Relaxed structures: Cmc21 Bi2SiO5(100) on C2/c Y2MoO6(100)

2 cells of Bi2SiO5(100) on 1 of Y2MoO6(100), with [001] along [001]; the film is strained by +0.5% and +0.4% in the plane and −0.2% along its normal. The learned potential PET-MAD placed the film on the substrate, for up to three pairs of terminations. DFT then relaxed up to 6 Å on each side of the interface, with the rest of the substrate held and the rest of the film rigid, and the same atoms of each slab alone.

The interface (24 Bi, 12 Mo, 132 O, 12 Si and 24 Y atoms), relaxed in r2SCAN+rVV10:
204
Lattice="5.3349 0 0 0 10.9804 0 0 0 60.48" pbc="T T F"
O 3.603 5.005 7.452
O 0.936 5.978 7.455
O 0.017 2.882 7.551
O 2.686 8.1 7.551
Mo 4.388 4.005 8.565
Mo 1.724 6.979 8.565
Y 1.41 1.5 8.742
Y 4.078 9.481 8.743
O 3.019 3.053 9.36
O 0.352 7.928 9.36
O 2.925 0.168 9.569
O 0.258 10.813 9.563
O 5.158 5.09 9.831
O 2.49 5.893 9.833
O 0.397 2.539 10.189
O 3.063 8.442 10.188
Y 4.227 1.208 11.141
Y 1.598 4.097 11.098
Y 4.266 6.885 11.096
Y 1.561 9.774 11.139
O 2.837 2.594 12.242
O 0.168 8.388 12.242
O 3.375 5.149 12.369
O 0.707 5.832 12.368
O 0.273 0.193 12.522
O 2.94 10.788 12.523
O 0.076 3.07 12.766
O 2.744 7.911 12.766
Mo 4.012 3.936 13.519
Mo 1.344 7.044 13.519
Y 1.73 1.275 13.743
Y 4.397 9.706 13.743
O 2.785 3.242 14.68
O 0.117 7.738 14.68
O 4.827 4.932 14.778
O 2.159 6.049 14.778
O 3.52 0.559 15.227
O 0.852 10.422 15.227
O 0.227 2.248 15.326
O 2.895 8.732 15.326
Y 1.282 4.216 16.262
Y 3.95 6.765 16.262
Mo 4.335 1.554 16.486
Mo 1.667 9.427 16.486
O 2.936 2.421 17.239
O 0.268 8.56 17.239
O 2.734 5.289 17.456
O 0.066 5.691 17.456
O 4.976 0.342 17.637
O 2.309 10.639 17.637
O 0.18 2.897 17.745
O 2.848 8.083 17.745
Y 1.448 1.484 18.875
Y 4.116 4.308 18.875
Y 1.448 6.672 18.875
Y 4.116 9.496 18.875
O 2.717 2.897 20.005
O 0.049 8.083 20.005
O 3.255 0.342 20.113
O 0.588 10.639 20.113
O 0.163 5.289 20.294
O 2.831 5.691 20.294
O 5.296 2.421 20.51
O 2.629 8.56 20.51
Mo 3.897 1.554 21.263
Mo 1.23 9.427 21.263
Y 1.615 4.216 21.487
Y 4.282 6.765 21.487
O 2.67 2.248 22.424
O 0.002 8.732 22.424
O 4.712 0.559 22.522
O 2.045 10.422 22.522
O 3.405 4.932 22.971
O 0.738 6.049 22.971
O 0.113 3.242 23.07
O 2.78 7.738 23.07
Y 1.167 1.275 24.006
Y 3.835 9.706 24.006
Mo 4.22 3.936 24.23
Mo 1.553 7.044 24.23
O 2.844 3.059 25.024
O 0.176 7.921 25.025
O 2.594 0.18 25.17
O 5.261 10.801 25.17
O 4.876 5.148 25.365
O 2.208 5.832 25.365
O 0.085 2.602 25.489
O 2.753 8.378 25.489
Y 3.932 1.212 26.567
Y 1.355 4.048 26.646
Y 4.022 6.932 26.647
Y 1.264 9.768 26.567
O 3.194 5.051 27.846
O 0.526 5.926 27.847
O 5.253 0.175 27.941
O 2.599 2.605 27.888
O 5.267 8.373 27.888
O 2.586 10.803 27.941
O 5.205 3.183 28.164
O 2.538 7.794 28.165
Mo 3.801 3.862 29.063
Mo 1.134 7.116 29.064
Y 1.303 1.241 29.194
Y 3.97 9.736 29.193
O 4.308 5.106 30.213
O 1.64 5.87 30.212
O 2.577 2.984 30.377
O 5.244 7.992 30.378
O 5.187 2.6 30.564
O 2.518 8.376 30.564
O 2.588 0.128 30.715
O 5.255 10.849 30.715
Bi 4.038 1.351 31.828
Bi 1.233 3.864 31.782
Bi 3.9 7.112 31.781
Bi 1.371 9.626 31.827
O 3.337 3.766 32.912
O 0.668 7.21 32.912
O 0.963 1.901 33.008
O 3.631 9.075 33.006
O 2.415 0.073 34.25
O 5.082 10.902 34.25
Si 1.034 0.992 34.337
Si 3.51 4.526 34.312
Si 0.843 6.448 34.311
Si 3.701 9.983 34.336
O 4.976 5.295 34.358
O 2.308 5.679 34.357
O 3.405 3.679 35.681
O 0.738 7.294 35.682
O 0.924 1.716 35.763
O 3.591 9.258 35.761
Bi 3.859 1.545 36.812
Bi 1.192 3.937 36.81
Bi 3.859 7.035 36.812
Bi 1.192 9.427 36.81
O 5.087 0.051 38.096
O 2.419 2.688 38.096
O 5.085 2.797 38.096
O 2.418 5.432 38.095
O 5.087 5.541 38.096
O 2.419 8.178 38.096
O 5.085 8.287 38.096
O 2.418 10.922 38.095
Bi 1.192 1.194 39.38
Bi 3.86 4.29 39.379
Bi 1.192 6.684 39.38
Bi 3.86 9.78 39.379
O 3.481 0.964 40.477
O 0.812 4.523 40.482
O 3.481 6.454 40.477
O 0.812 10.014 40.482
Si 3.591 1.761 41.869
O 5.017 2.607 41.872
O 2.349 2.878 41.873
Si 0.924 3.723 41.872
Si 3.591 7.251 41.869
O 5.017 8.097 41.872
O 2.349 8.368 41.873
Si 0.924 9.213 41.872
O 3.479 0.956 43.257
O 0.812 4.525 43.261
O 3.479 6.446 43.257
O 0.812 10.015 43.261
Bi 1.192 1.192 44.359
Bi 3.859 4.29 44.361
Bi 1.192 6.682 44.359
Bi 3.859 9.78 44.361
O 5.085 0.052 45.645
O 2.418 2.687 45.644
O 5.087 2.796 45.644
O 2.419 5.433 45.645
O 5.085 5.542 45.645
O 2.418 8.177 45.644
O 5.087 8.286 45.644
O 2.419 10.923 45.645
Bi 3.86 1.545 46.928
Bi 1.192 3.939 46.928
Bi 3.86 7.035 46.928
Bi 1.192 9.43 46.928
O 0.856 1.589 47.946
O 3.522 3.902 47.945
O 0.856 7.079 47.946
O 3.522 9.392 47.945
Si 0.926 0.975 49.435
Si 3.593 4.514 49.435
Si 0.926 6.465 49.435
Si 3.593 10.004 49.435
O 2.358 0.145 49.624
O 5.026 5.345 49.623
O 2.358 5.635 49.624
O 5.026 10.835 49.623
O 0.723 2.092 50.581
O 3.392 3.401 50.584
O 0.723 7.582 50.581
O 3.392 8.891 50.584
Bi 3.937 1.755 51.993
Bi 1.269 3.734 51.994
Bi 3.937 7.245 51.993
Bi 1.269 9.224 51.994
O 2.209 2.241 53.008
O 4.876 3.246 53.009
O 2.209 7.731 53.008
O 4.876 8.736 53.009

The strained slab of Cmc21 Bi2SiO5(100) alone (24 Bi, 60 O and 12 Si atoms), relaxed in r2SCAN+rVV10:
96
Lattice="5.3349 0 0 0 10.9804 0 0 0 35.84" pbc="T T F"
O 2.216 2.22 6.803
O 4.884 3.259 6.803
O 2.217 7.71 6.803
O 4.884 8.75 6.803
Bi 3.966 1.743 7.79
Bi 1.299 3.736 7.79
Bi 3.967 7.233 7.79
Bi 1.299 9.226 7.79
O 0.739 2.097 9.221
O 3.406 3.384 9.219
O 0.739 7.587 9.221
O 3.406 8.874 9.219
O 2.363 0.125 10.168
O 5.03 5.355 10.168
O 2.363 5.615 10.168
O 5.03 10.845 10.168
Si 0.942 0.975 10.36
Si 3.609 4.505 10.36
Si 0.942 6.465 10.36
Si 3.609 9.995 10.36
O 0.883 1.579 11.855
O 3.55 3.9 11.855
O 0.883 7.069 11.856
O 3.549 9.39 11.855
Bi 3.866 1.542 12.86
Bi 1.199 3.933 12.858
Bi 3.866 7.032 12.86
Bi 1.199 9.424 12.858
O 5.094 0.048 14.144
O 2.426 2.685 14.145
O 5.093 2.794 14.144
O 2.425 5.429 14.143
O 5.094 5.538 14.144
O 2.426 8.175 14.145
O 5.093 8.284 14.144
O 2.425 10.919 14.143
Bi 1.2 1.191 15.428
Bi 3.867 4.287 15.428
Bi 1.2 6.681 15.428
Bi 3.867 9.777 15.428
O 3.488 0.96 16.525
O 0.819 4.52 16.53
O 3.488 6.451 16.525
O 0.819 10.011 16.53
Si 3.599 1.758 17.917
O 5.024 2.603 17.92
O 2.357 2.874 17.921
Si 0.931 3.72 17.92
Si 3.599 7.248 17.917
O 5.024 8.094 17.92
O 2.357 8.365 17.921
Si 0.931 9.21 17.92
O 3.487 0.953 19.305
O 0.819 4.522 19.309
O 3.487 6.443 19.305
O 0.819 10.012 19.309
Bi 1.199 1.188 20.407
Bi 3.866 4.287 20.409
Bi 1.199 6.679 20.407
Bi 3.866 9.777 20.409
O 5.093 0.049 21.693
O 2.425 2.684 21.692
O 5.094 2.793 21.693
O 2.426 5.43 21.693
O 5.093 5.539 21.693
O 2.425 8.174 21.692
O 5.094 8.283 21.693
O 2.426 10.92 21.693
Bi 3.867 1.542 22.976
Bi 1.2 3.936 22.977
Bi 3.867 7.032 22.976
Bi 1.2 9.426 22.977
O 0.863 1.586 23.995
O 3.529 3.899 23.993
O 0.863 7.076 23.995
O 3.529 9.389 23.993
Si 0.933 0.972 25.483
Si 3.6 4.511 25.483
Si 0.933 6.462 25.483
Si 3.6 10.001 25.483
O 2.365 0.142 25.672
O 5.034 5.341 25.672
O 2.365 5.632 25.672
O 5.034 10.832 25.672
O 0.73 2.089 26.629
O 3.399 3.398 26.632
O 0.73 7.579 26.629
O 3.399 8.888 26.632
Bi 3.944 1.752 28.041
Bi 1.276 3.731 28.042
Bi 3.944 7.242 28.041
Bi 1.276 9.221 28.042
O 2.216 2.238 29.056
O 4.883 3.243 29.057
O 2.216 7.728 29.056
O 4.883 8.733 29.057
